Relaxed structures from a DFT study of these cases:
- the reaction Ni* + PEt3(g) → Ni(PEt3)* at the added Ni atom (originally bonded to 4 Cl) on NiCl2(10-14) with one added NiCl2 unit
- the reaction Ni(PEt3)* + 2 Cl* → NiCl2(PEt3)(g) at the added Ni atom (originally bonded to 4 Cl) on NiCl2(10-14) with one added NiCl2 unit
- the reaction Ni* + 2 Cl* → NiCl2(g) at the added Ni atom (originally bonded to 4 Cl) on NiCl2(10-14) with one added NiCl2 unit
- the reaction Ni* + 2 Cl* + PEt3(g) → NiCl2(PEt3)(g) at the added Ni atom (originally bonded to 4 Cl) on NiCl2(10-14) with one added NiCl2 unit
- the etch reaction NiCl2(s) + PEt3(g) → NiCl2(PEt3)(g) of bulk NiCl2 (R-3m)
- the added Ni atom (originally bonded to 4 Cl) carrying 1 PEt3 on NiCl2(10-14) with one added NiCl2 unit

They can include metastable forms and reference structures, such as a clean host or a free molecule. Learned potentials proposed many of the starting structures, and made any amorphous part.

A slab (C6Cl50H15Ni25P, net moment 50 μB), relaxed in r2SCAN+rVV10 with the first 18 atoms held:
97
Lattice="12.4831 0 0 -4.6805 11.5724 0 0 0 30" pbc="T T F"
Cl 9.55 1.821 6
Cl 6.689 3.749 6
Cl 3.828 5.678 6
Cl 0.968 7.607 6
Cl -1.893 9.536 6
Cl 7.73 11.464 6
Cl 4.924 1.132 6.312
Cl 2.064 3.06 6.312
Cl -0.797 4.989 6.312
Cl 8.825 6.918 6.312
Cl 5.965 8.847 6.312
Cl 3.104 10.775 6.312
Ni 7.295 1.563 6.384
Ni 4.435 3.492 6.384
Ni 1.574 5.42 6.384
Ni -1.287 7.349 6.384
Ni 8.336 9.278 6.384
Ni 5.475 11.207 6.384
Cl 2.523 0.642 8.736
Ni 4.872 1.05 8.708
Cl 7.228 1.462 8.703
Ni 2.001 2.972 8.712
Cl 4.366 3.386 8.7
Ni -0.867 4.896 8.734
Cl 1.496 5.309 8.699
Ni 8.764 6.819 8.736
Cl -1.363 7.236 8.703
Cl 3.553 8.365 8.74
Ni 5.907 8.755 8.716
Cl 8.262 9.164 8.7
Cl 0.697 10.289 8.73
Ni 3.05 10.695 8.71
Cl 5.404 11.102 8.701
Cl -0.355 2.573 8.764
Cl 9.271 4.495 8.804
Cl 6.419 6.422 8.769
Cl 0.141 0.157 11.135
Ni 2.481 0.576 11.118
Cl 4.828 0.968 11.098
Cl 1.976 2.9 11.091
Cl -0.889 4.839 11.129
Cl 3.995 5.975 11.135
Cl 8.718 6.776 11.132
Cl 1.144 7.877 11.141
Ni 3.506 8.301 11.123
Cl 5.85 8.702 11.099
Cl -1.709 9.799 11.145
Ni 0.645 10.214 11.103
Cl 2.99 10.624 11.101
Ni -0.38 2.507 11.157
Ni 9.232 4.438 11.227
Ni 6.367 6.369 11.165
Cl 9.753 2.112 11.293
Cl 6.883 4.044 11.296
Ni 0.067 0.036 13.444
Ni 3.902 5.847 13.441
Cl 2.444 0.47 13.541
Cl -0.32 2.399 13.545
Ni 1.065 7.759 13.452
Ni -1.783 9.689 13.459
Cl 0.586 10.126 13.516
Cl 9.201 4.398 13.616
Cl 6.239 6.37 13.559
Cl 3.414 8.217 13.55
Ni 9.817 2.029 13.711
Cl 4.462 3.648 13.692
Ni 6.772 4.052 13.717
Cl 5.622 11.306 13.712
Cl 7.412 1.707 13.878
Cl 1.655 5.584 13.858
Cl -1.175 7.516 13.89
Cl 8.465 9.429 13.88
H 4.98 0.724 15.279
H 2.727 10.613 15.295
Cl 10.02 2.045 16.115
Ni 7.82 2.273 16.095
Cl 6.677 4.173 16.123
C 4.932 0.692 16.371
C 2.63 10.531 16.381
H 4.338 9.232 16.54
H -0.384 10.181 16.497
H -1.698 11.354 16.458
H 1.872 9.765 16.578
H 4.581 1.683 16.674
H 4.72 10.924 16.831
C -0.695 11.168 16.846
P 6.662 0.569 16.947
C 3.971 10.15 17.001
H -0.768 11.132 17.935
H 3.885 9.974 18.075
C 6.589 0.474 18.77
H 1.395 11.121 19.05
H 7.62 0.384 19.119
H 4.869 1.772 19.093
H 6.413 2.618 19.09
C 5.915 1.695 19.392
H 5.947 1.634 20.48

A slab (C6Cl50H15Ni25P, net moment 50 μB), relaxed in r2SCAN+rVV10 with the first 18 atoms held:
97
Lattice="12.4831 0 0 -4.6805 11.5724 0 0 0 30" pbc="T T F"
Cl 9.55 1.821 6
Cl 6.689 3.749 6
Cl 3.828 5.678 6
Cl 0.968 7.607 6
Cl -1.893 9.536 6
Cl 7.73 11.464 6
Cl 4.924 1.132 6.312
Cl 2.064 3.06 6.312
Cl -0.797 4.989 6.312
Cl 8.825 6.918 6.312
Cl 5.965 8.847 6.312
Cl 3.104 10.775 6.312
Ni 7.295 1.563 6.384
Ni 4.435 3.492 6.384
Ni 1.574 5.42 6.384
Ni -1.287 7.349 6.384
Ni 8.336 9.278 6.384
Ni 5.475 11.207 6.384
Cl 2.522 0.644 8.74
Ni 4.87 1.051 8.71
Cl 7.227 1.463 8.702
Ni 1.999 2.971 8.715
Cl 4.364 3.386 8.7
Ni -0.868 4.894 8.734
Cl 1.495 5.308 8.7
Ni 8.764 6.818 8.734
Cl -1.363 7.235 8.703
Cl 3.553 8.367 8.736
Ni 5.907 8.756 8.714
Cl 8.263 9.164 8.7
Cl 0.696 10.29 8.73
Ni 3.049 10.697 8.709
Cl 5.404 11.103 8.7
Cl -0.356 2.571 8.766
Cl 9.27 4.493 8.802
Cl 6.418 6.422 8.765
Cl 0.142 0.158 11.137
Ni 2.482 0.578 11.125
Cl 4.828 0.971 11.1
Cl 1.972 2.9 11.097
Cl -0.892 4.836 11.129
Cl 3.995 5.979 11.127
Cl 8.718 6.774 11.129
Cl 1.144 7.88 11.137
Ni 3.506 8.304 11.118
Cl 5.85 8.703 11.096
Cl -1.707 9.803 11.141
Ni 0.647 10.218 11.104
Cl 2.991 10.626 11.099
Ni -0.385 2.505 11.161
Ni 9.23 4.434 11.223
Ni 6.367 6.369 11.16
Cl 9.747 2.108 11.294
Cl 6.882 4.042 11.289
Ni 0.064 0.033 13.445
Ni 3.904 5.855 13.433
Ni 1.063 7.761 13.448
Cl 3.416 8.22 13.544
Ni -1.788 9.683 13.451
Cl 0.589 10.125 13.52
Cl 2.443 0.462 13.555
Cl -0.333 2.394 13.552
Cl 9.194 4.387 13.612
Cl 6.242 6.372 13.551
Ni 9.796 2.022 13.713
Cl 4.463 3.657 13.671
Ni 6.773 4.048 13.708
Cl 5.616 11.303 13.703
Cl 7.377 1.694 13.896
Cl 1.657 5.588 13.855
Cl -1.179 7.51 13.871
Cl 8.457 9.421 13.862
H 2.866 10.577 15.325
H 0.28 11.362 15.871
Cl 9.974 2.05 16.111
H 4.522 2.216 16.066
Ni 7.76 2.261 16.11
Cl 6.699 4.204 16.119
H 4.629 9.225 16.355
C 2.872 10.464 16.413
H 2.151 9.673 16.652
H 4.977 10.908 16.722
C 5.069 0.268 16.849
H 3.186 1.314 16.771
C 4.245 1.551 16.884
C 4.27 10.098 16.901
P 6.876 0.454 17.083
H 0.047 11.114 17.596
H 4.371 2.103 17.815
H 4.273 9.855 17.965
C 7.191 0.378 18.882
H 8.278 0.388 18.997
H 2.159 10.978 19.246
H 6.842 2.494 19.258
H 5.472 1.461 19.66
C 6.56 1.522 19.669
H 6.885 1.492 20.71

A slab (C6Cl50H15Ni25P, net moment 50 μB), relaxed in r2SCAN+rVV10 with the first 18 atoms held:
97
Lattice="12.4831 0 0 -4.6805 11.5724 0 0 0 30" pbc="T T F"
Cl 9.55 1.821 6
Cl 6.689 3.749 6
Cl 3.828 5.678 6
Cl 0.968 7.607 6
Cl -1.893 9.536 6
Cl 7.73 11.464 6
Cl 4.924 1.132 6.312
Cl 2.064 3.06 6.312
Cl -0.797 4.989 6.312
Cl 8.825 6.918 6.312
Cl 5.965 8.847 6.312
Cl 3.104 10.775 6.312
Ni 7.295 1.563 6.384
Ni 4.435 3.492 6.384
Ni 1.574 5.42 6.384
Ni -1.287 7.349 6.384
Ni 8.336 9.278 6.384
Ni 5.475 11.207 6.384
Cl 2.522 0.646 8.735
Ni 4.872 1.053 8.709
Cl 7.23 1.465 8.703
Ni 2 2.973 8.712
Cl 4.367 3.388 8.701
Ni -0.868 4.897 8.734
Cl 1.496 5.31 8.7
Ni 8.764 6.82 8.735
Cl -1.362 7.236 8.703
Cl 3.552 8.369 8.74
Ni 5.907 8.757 8.715
Cl 8.264 9.164 8.701
Cl 0.697 10.292 8.731
Ni 3.05 10.699 8.71
Cl 5.406 11.105 8.701
Cl -0.359 2.574 8.764
Cl 9.269 4.495 8.808
Cl 6.418 6.423 8.77
Cl 0.137 0.16 11.13
Ni 2.48 0.577 11.118
Cl 4.827 0.973 11.098
Cl 1.974 2.902 11.09
Cl -0.89 4.839 11.129
Cl 3.998 5.981 11.142
Cl 8.718 6.778 11.132
Cl 1.149 7.88 11.146
Ni 3.508 8.308 11.124
Cl 5.851 8.707 11.098
Cl -1.707 9.801 11.136
Ni 0.647 10.218 11.103
Cl 2.991 10.631 11.101
Ni -0.383 2.507 11.156
Ni 9.232 4.439 11.231
Ni 6.369 6.372 11.166
Cl 9.747 2.113 11.306
Cl 6.884 4.043 11.309
Ni 0.071 0.037 13.44
Ni 3.91 5.867 13.45
Ni -1.788 9.687 13.447
Cl 2.439 0.466 13.537
Cl -0.314 2.403 13.54
Ni 1.067 7.774 13.458
Cl 3.423 8.236 13.548
Cl 0.583 10.132 13.517
Cl 9.206 4.403 13.624
Cl 6.248 6.382 13.559
Ni 9.821 2.035 13.724
Cl 4.467 3.669 13.707
Ni 6.778 4.063 13.729
Cl 5.628 11.313 13.722
Cl 7.405 1.722 13.95
Cl 1.666 5.605 13.882
Cl -1.176 7.517 13.883
Cl 8.458 9.424 13.857
H 2.416 10.802 15.346
H -0.102 11.502 15.834
H 4.696 1.685 15.905
Cl 10.069 2.068 16.12
Ni 7.87 2.37 16.129
Cl 6.691 4.236 16.146
H 3.834 10.526 16.317
H 2.386 8.508 16.375
C 2.746 10.632 16.373
C 4.465 0.793 16.49
H 3.417 0.854 16.786
H 0.997 9.452 16.909
C 2.085 9.385 16.952
P 7.134 0.613 17.284
C 5.363 0.682 17.719
H 2.374 9.206 17.99
H 0.438 11.372 18.319
H 5.238 1.557 18.363
H 9.046 0.14 18.607
C 8.026 0.436 18.869
H 8.515 2.537 19.12
H 2.9 11.188 19.438
C 8.039 1.729 19.68
H 7.032 2.052 19.945
H 8.598 1.594 20.607

A slab (C6Cl50H15Ni25P, net moment 48 μB), relaxed in r2SCAN+rVV10 with the first 18 atoms held:
97
Lattice="12.4831 0 0 -4.6805 11.5724 0 0 0 30" pbc="T T F"
Cl 9.55 1.821 6
Cl 6.689 3.749 6
Cl 3.828 5.678 6
Cl 0.968 7.607 6
Cl -1.893 9.536 6
Cl 7.73 11.464 6
Cl 4.924 1.132 6.312
Cl 2.064 3.06 6.312
Cl -0.797 4.989 6.312
Cl 8.825 6.918 6.312
Cl 5.965 8.847 6.312
Cl 3.104 10.775 6.312
Ni 7.295 1.563 6.384
Ni 4.435 3.492 6.384
Ni 1.574 5.42 6.384
Ni -1.287 7.349 6.384
Ni 8.336 9.278 6.384
Ni 5.475 11.207 6.384
Ni 4.861 1.047 8.712
Cl 7.227 1.464 8.701
Ni 1.994 2.968 8.73
Cl 4.356 3.383 8.7
Ni -0.853 4.892 8.729
Cl 1.5 5.311 8.704
Cl 6.417 6.448 8.741
Ni 8.773 6.832 8.712
Cl -1.356 7.238 8.7
Cl 3.563 8.373 8.746
Ni 5.916 8.779 8.712
Cl 8.271 9.18 8.702
Cl 0.708 10.292 8.744
Ni 3.057 10.704 8.713
Cl 5.413 11.116 8.704
Cl 2.501 0.641 8.768
Cl -0.352 2.563 8.805
Cl 9.282 4.492 8.767
Cl 4.83 0.978 11.09
Cl 1.976 2.907 11.123
Cl 6.855 4.059 11.124
Cl -0.903 4.85 11.124
Cl 4.012 5.972 11.15
Ni 6.374 6.389 11.123
Cl 8.721 6.775 11.092
Ni 3.521 8.31 11.126
Cl 5.865 8.713 11.104
Cl -1.672 9.798 11.14
Ni 0.668 10.231 11.126
Cl 3.014 10.632 11.105
Ni 2.47 0.572 11.155
Ni -0.385 2.511 11.224
Ni 9.231 4.437 11.156
Cl 1.167 7.885 11.159
Cl 0.111 0.183 11.336
Cl 9.751 2.104 11.332
Ni 6.757 3.946 13.428
Ni -1.736 9.675 13.447
Cl 2.547 0.468 13.536
Cl 9.103 4.461 13.541
Ni 3.954 5.881 13.46
Cl 6.296 6.31 13.543
Ni 1.11 7.801 13.472
Cl 0.63 10.132 13.548
Cl -0.381 2.514 13.606
Cl 3.472 8.235 13.551
Cl 7.291 1.746 13.68
Ni 9.592 2.133 13.744
Cl 8.509 9.363 13.727
Ni 0.201 0.071 13.759
Cl 4.512 3.691 13.856
Cl 1.704 5.616 13.873
Cl -1.125 7.497 13.91
Cl 5.666 11.499 14.306
H -0.129 4.457 15.606
H 2.068 2.334 15.708
Cl 0.469 0.054 16.138
Ni 11.234 1.311 16.078
Cl 9.366 2.347 16.138
H 2.231 4.004 16.235
H -1.667 4.639 16.417
C 2.296 2.967 16.564
C -0.599 4.496 16.592
H 3.331 2.771 16.848
H -0.188 6.577 16.894
P -0.411 2.835 17.325
C -0.014 5.637 17.42
H 1.063 5.532 17.559
C 1.362 2.686 17.737
H 1.518 1.679 18.127
H -0.482 5.715 18.403
H 1.541 3.387 18.56
H 10.214 3.254 18.751
C 11.218 2.869 18.939
H 10.615 0.788 18.967
C 11.156 1.494 19.599
H -0.745 3.591 19.576
H -0.331 1.086 19.777
H 10.643 1.556 20.56

A slab (C6Cl50H15Ni25P, net moment 48 μB), relaxed in r2SCAN+rVV10 with the first 18 atoms held:
97
Lattice="12.4831 0 0 -4.6805 11.5724 0 0 0 30" pbc="T T F"
Cl 9.55 1.821 6
Cl 6.689 3.749 6
Cl 3.828 5.678 6
Cl 0.968 7.607 6
Cl -1.893 9.536 6
Cl 7.73 11.464 6
Cl 4.924 1.132 6.312
Cl 2.064 3.06 6.312
Cl -0.797 4.989 6.312
Cl 8.825 6.918 6.312
Cl 5.965 8.847 6.312
Cl 3.104 10.775 6.312
Ni 7.295 1.563 6.384
Ni 4.435 3.492 6.384
Ni 1.574 5.42 6.384
Ni -1.287 7.349 6.384
Ni 8.336 9.278 6.384
Ni 5.475 11.207 6.384
Ni 4.856 1.04 8.713
Cl 7.223 1.459 8.7
Ni 1.991 2.962 8.732
Cl 4.351 3.378 8.698
Ni -0.857 4.885 8.731
Cl 1.497 5.303 8.702
Cl 6.413 6.444 8.738
Ni 8.769 6.826 8.712
Cl -1.357 7.232 8.698
Cl 3.56 8.367 8.744
Ni 5.912 8.772 8.714
Cl 8.267 9.176 8.699
Cl 0.703 10.286 8.743
Ni 3.052 10.697 8.714
Cl 5.41 11.11 8.702
Cl 2.496 0.637 8.767
Cl -0.354 2.558 8.802
Cl 9.281 4.487 8.76
Cl 4.826 0.975 11.091
Cl 1.971 2.904 11.126
Cl 6.859 4.055 11.116
Ni 9.231 4.435 11.149
Cl -0.903 4.845 11.123
Ni 6.373 6.385 11.12
Cl 8.72 6.775 11.089
Ni 3.518 8.305 11.126
Cl 5.861 8.71 11.106
Cl -1.679 9.798 11.144
Ni 0.665 10.227 11.127
Cl 3.013 10.626 11.106
Ni 2.468 0.57 11.16
Ni -0.385 2.509 11.225
Cl 4.008 5.968 11.151
Cl 1.164 7.881 11.162
Cl 0.109 0.181 11.341
Cl 9.757 2.098 11.321
Ni 6.759 3.94 13.418
Cl 2.542 0.469 13.546
Cl 9.106 4.459 13.532
Ni 3.95 5.875 13.463
Cl 6.293 6.303 13.541
Ni 1.108 7.797 13.475
Ni -1.74 9.674 13.451
Cl 0.626 10.128 13.55
Cl -0.385 2.517 13.616
Cl 3.47 8.229 13.551
Cl 7.302 1.741 13.661
Ni 9.604 2.137 13.733
Cl 8.504 9.367 13.734
Ni 0.2 0.076 13.769
Cl 4.514 3.684 13.851
Cl 1.699 5.611 13.885
Cl -1.128 7.496 13.917
Cl 5.67 11.501 14.317
H 2.019 2.357 15.635
H -0.181 4.446 15.701
Ni 11.225 1.303 16.121
Cl 9.374 2.363 16.103
Cl 0.457 0.038 16.157
H 2.197 4.016 16.192
C 2.279 2.972 16.495
H -1.702 4.609 16.539
H 3.326 2.776 16.732
C -0.632 4.471 16.698
H -0.202 6.548 17.001
P -0.395 2.798 17.393
C -0.042 5.606 17.529
C 1.401 2.663 17.701
H 1.032 5.492 17.679
H 1.579 1.652 18.07
H 1.617 3.351 18.526
H -0.52 5.688 18.506
H 9.662 4.039 18.805
H 9.328 2.313 18.854
C -1.054 2.807 19.103
C 9.946 3.1 19.282
H 11.688 1.831 19.525
H -0.449 3.546 19.639
H 9.713 3.18 20.345

A slab (C6Cl50H15Ni25P, net moment 48 μB), relaxed in r2SCAN+rVV10 with the first 18 atoms held:
97
Lattice="12.4831 0 0 -4.6805 11.5724 0 0 0 30" pbc="T T F"
Cl 9.55 1.821 6
Cl 6.689 3.749 6
Cl 3.828 5.678 6
Cl 0.968 7.607 6
Cl -1.893 9.536 6
Cl 7.73 11.464 6
Cl 4.924 1.132 6.312
Cl 2.064 3.06 6.312
Cl -0.797 4.989 6.312
Cl 8.825 6.918 6.312
Cl 5.965 8.847 6.312
Cl 3.104 10.775 6.312
Ni 7.295 1.563 6.384
Ni 4.435 3.492 6.384
Ni 1.574 5.42 6.384
Ni -1.287 7.349 6.384
Ni 8.336 9.278 6.384
Ni 5.475 11.207 6.384
Ni 4.859 1.042 8.713
Cl 7.226 1.46 8.699
Ni 1.991 2.963 8.728
Cl 4.353 3.38 8.697
Ni -0.86 4.885 8.729
Cl 1.496 5.304 8.701
Cl 6.412 6.441 8.745
Ni 8.767 6.824 8.714
Cl -1.359 7.232 8.698
Cl 3.562 8.366 8.749
Ni 5.912 8.771 8.715
Cl 8.267 9.174 8.7
Cl 0.705 10.287 8.744
Ni 3.054 10.698 8.715
Cl 5.411 11.109 8.702
Cl 2.5 0.638 8.764
Cl -0.356 2.558 8.794
Cl 9.276 4.485 8.766
Cl 4.832 0.981 11.09
Cl 1.971 2.909 11.117
Cl 6.854 4.052 11.144
Cl -0.906 4.846 11.12
Ni 6.374 6.385 11.13
Cl 8.721 6.774 11.094
Ni 3.522 8.308 11.131
Cl 5.865 8.71 11.108
Cl -1.675 9.803 11.146
Ni 0.668 10.231 11.128
Cl 3.016 10.63 11.106
Ni 2.472 0.576 11.156
Ni -0.388 2.509 11.211
Ni 9.228 4.434 11.158
Cl 4.011 5.968 11.166
Cl 1.169 7.884 11.164
Cl 0.113 0.184 11.334
Cl 9.75 2.1 11.337
Cl 2.553 0.489 13.537
Ni 6.761 3.949 13.451
Cl 9.11 4.466 13.544
Ni 3.955 5.885 13.479
Ni 1.112 7.802 13.476
Ni -1.733 9.688 13.453
Cl -0.371 2.533 13.589
Cl 6.298 6.312 13.552
Cl 3.473 8.237 13.556
Cl 0.631 10.134 13.551
Cl 7.309 1.755 13.72
Cl 8.513 9.381 13.745
Ni 0.21 0.088 13.761
Ni 9.607 2.144 13.762
Cl 4.514 3.7 13.918
Cl 1.706 5.615 13.887
Cl -1.125 7.505 13.91
Cl 5.681 11.515 14.304
H -1.126 4.569 15.4
H 1.789 2.784 15.612
Ni 11.321 1.416 16.043
Cl 0.518 0.102 16.138
Cl 9.434 2.405 16.162
H 0.144 5.331 16.317
C -0.748 4.707 16.414
C 1.657 3.134 16.64
H 1.9 4.2 16.629
H -2.083 6.336 16.776
P -0.149 3.059 16.986
H 3.626 2.558 17.24
C -1.788 5.413 17.277
H 9.8 4.808 17.414
H 2.417 1.329 17.597
C 2.602 2.401 17.584
H -1.389 5.678 18.258
H 2.532 2.783 18.604
C -0.39 3.016 18.797
H 11.539 0.93 18.969
H 11.08 3.389 18.963
H 0.297 3.741 19.246
H 0.762 1.223 19.276
C -0.238 1.63 19.418
H -0.437 1.677 20.489

A slab (C6Cl50H15Ni25P, net moment 50 μB), relaxed in r2SCAN+rVV10 with the first 18 atoms held:
97
Lattice="12.4831 0 0 -4.6805 11.5724 0 0 0 30" pbc="T T F"
Cl 9.55 1.821 6
Cl 6.689 3.749 6
Cl 3.828 5.678 6
Cl 0.968 7.607 6
Cl -1.893 9.536 6
Cl 7.73 11.464 6
Cl 4.924 1.132 6.312
Cl 2.064 3.06 6.312
Cl -0.797 4.989 6.312
Cl 8.825 6.918 6.312
Cl 5.965 8.847 6.312
Cl 3.104 10.775 6.312
Ni 7.295 1.563 6.384
Ni 4.435 3.492 6.384
Ni 1.574 5.42 6.384
Ni -1.287 7.349 6.384
Ni 8.336 9.278 6.384
Ni 5.475 11.207 6.384
Cl 2.521 0.642 8.736
Ni 4.873 1.051 8.707
Cl 7.232 1.464 8.704
Ni 2.002 2.972 8.71
Cl 4.365 3.386 8.7
Ni -0.867 4.898 8.733
Cl 1.498 5.311 8.7
Ni 8.766 6.821 8.734
Cl -1.359 7.239 8.703
Cl 3.554 8.366 8.739
Ni 5.909 8.756 8.716
Cl 8.261 9.167 8.702
Cl 0.697 10.29 8.731
Ni 3.05 10.696 8.708
Cl 5.406 11.1 8.702
Cl -0.353 2.573 8.762
Cl 9.272 4.494 8.801
Cl 6.419 6.424 8.768
Cl 0.14 0.159 11.134
Ni 2.481 0.575 11.116
Cl 4.828 0.97 11.097
Cl 1.976 2.901 11.089
Cl -0.889 4.836 11.125
Cl 3.997 5.975 11.132
Cl 8.717 6.775 11.128
Cl 1.145 7.874 11.138
Ni 3.506 8.3 11.122
Cl 5.85 8.703 11.101
Cl -1.709 9.796 11.142
Ni 0.645 10.213 11.102
Cl 2.992 10.622 11.098
Ni -0.381 2.505 11.156
Ni 9.231 4.436 11.223
Ni 6.369 6.368 11.164
Cl 9.753 2.111 11.291
Cl 6.882 4.041 11.294
Ni 0.069 0.036 13.443
Ni 3.904 5.846 13.441
Cl 2.446 0.471 13.538
Cl -0.319 2.403 13.542
Ni 1.065 7.76 13.451
Cl 3.414 8.216 13.547
Ni -1.782 9.69 13.456
Cl 0.591 10.125 13.511
Cl 9.202 4.397 13.612
Cl 6.238 6.368 13.558
Ni 9.817 2.032 13.709
Cl 4.458 3.648 13.693
Ni 6.773 4.049 13.714
Cl 5.625 11.309 13.717
Cl 1.655 5.583 13.844
Cl 7.417 1.705 13.879
Cl -1.174 7.516 13.887
Cl 8.465 9.428 13.878
H 4.988 0.723 15.271
H 2.716 10.602 15.305
Cl 10.02 2.059 16.114
Ni 7.817 2.272 16.104
Cl 6.677 4.172 16.122
C 4.932 0.684 16.362
C 2.632 10.53 16.392
H -1.695 11.337 16.428
H 4.356 9.25 16.542
H -0.376 10.17 16.472
H 1.885 9.759 16.607
H 4.573 1.671 16.668
H 4.723 10.948 16.813
C -0.695 11.153 16.824
P 6.657 0.567 16.951
C 3.985 10.168 17
H -0.777 11.11 17.912
H 3.915 10.001 18.076
C 6.568 0.471 18.773
H 1.378 11.114 19.046
H 7.596 0.387 19.133
H 4.835 1.753 19.083
H 6.371 2.614 19.094
C 5.88 1.685 19.391
H 5.903 1.624 20.479
